Relaxed crystal structures

RbCaF3 (Pnma), relaxed in r2SCAN:
{"group": "Pnma", "cell": {"a": 6.265, "b": 8.877, "c": 6.288}, "sites": [["Rb", "4c", 0.0098, 0.25, 0.4985], ["Ca", "4a", 0, 0, 0], ["F", "4c", 0.4956, 0.25, 0.5391], ["F", "8d", 0.2308, 0.5201, 0.7309]]}
